Relaxed structures: F-43m GaSb(110) on F-43m ZnS(110)

3 cells of GaSb(110) on 4 of ZnS(110), with [1-1-2] along [1-10]; the film is strained by +1.5% and +1.5% in the plane and −0.7% along its normal. The learned potential PET-MAD placed the film on the substrate, for up to three pairs of terminations. DFT then relaxed up to 6 Å on each side of the interface, with the rest of the substrate held and the rest of the film rigid, and the same atoms of each slab alone.

The strained slab of F-43m GaSb(110) alone (33 Ga and 33 Sb atoms), relaxed in r2SCAN+rVV10:
66
Lattice="7.595 0 0 0 10.7409 0 0 0 35.84" pbc="T T F"
Sb 1.044 1.65 6.972
Sb 6.107 5.23 6.972
Sb 3.576 8.81 6.972
Ga 6.332 2.704 7.722
Ga 3.8 6.284 7.722
Ga 1.268 9.864 7.722
Ga 2.139 2.433 9.279
Ga 7.202 6.013 9.279
Ga 4.67 9.593 9.279
Sb 4.659 1.528 9.368
Sb 2.127 5.108 9.368
Sb 7.19 8.688 9.368
Sb 0.9 1.555 11.472
Ga 5.969 2.457 11.5
Sb 5.963 5.135 11.472
Ga 3.438 6.037 11.5
Sb 3.431 8.716 11.472
Ga 0.906 9.617 11.5
Sb 4.678 1.551 13.63
Ga 2.161 2.456 13.63
Sb 2.146 5.132 13.63
Ga 7.225 6.036 13.63
Sb 7.21 8.712 13.63
Ga 4.693 9.617 13.63
Sb 0.881 1.551 15.775
Ga 5.959 2.456 15.775
Sb 5.944 5.132 15.775
Ga 3.427 6.036 15.775
Sb 3.412 8.712 15.775
Ga 0.896 9.617 15.775
Sb 4.678 1.551 17.92
Ga 2.161 2.456 17.92
Sb 2.146 5.132 17.92
Ga 7.225 6.036 17.92
Sb 7.21 8.712 17.92
Ga 4.693 9.617 17.92
Sb 0.881 1.551 20.065
Ga 5.959 2.456 20.065
Sb 5.944 5.132 20.065
Ga 3.427 6.036 20.065
Sb 3.412 8.712 20.065
Ga 0.896 9.617 20.065
Sb 4.678 1.551 22.209
Ga 2.161 2.456 22.21
Sb 2.146 5.132 22.209
Ga 7.225 6.036 22.21
Sb 7.21 8.712 22.209
Ga 4.693 9.617 22.21
Ga 5.97 2.462 24.344
Ga 3.438 6.043 24.344
Ga 0.907 9.623 24.344
Sb 0.9 1.563 24.369
Sb 5.963 5.143 24.369
Sb 3.431 8.723 24.369
Sb 4.658 1.538 26.473
Sb 2.127 5.118 26.473
Sb 7.19 8.698 26.473
Ga 2.14 2.439 26.58
Ga 7.203 6.02 26.58
Ga 4.671 9.6 26.58
Ga 6.321 2.724 28.123
Ga 3.789 6.304 28.123
Ga 1.257 9.885 28.123
Sb 1.032 1.668 28.885
Sb 6.096 5.248 28.885
Sb 3.564 8.829 28.885
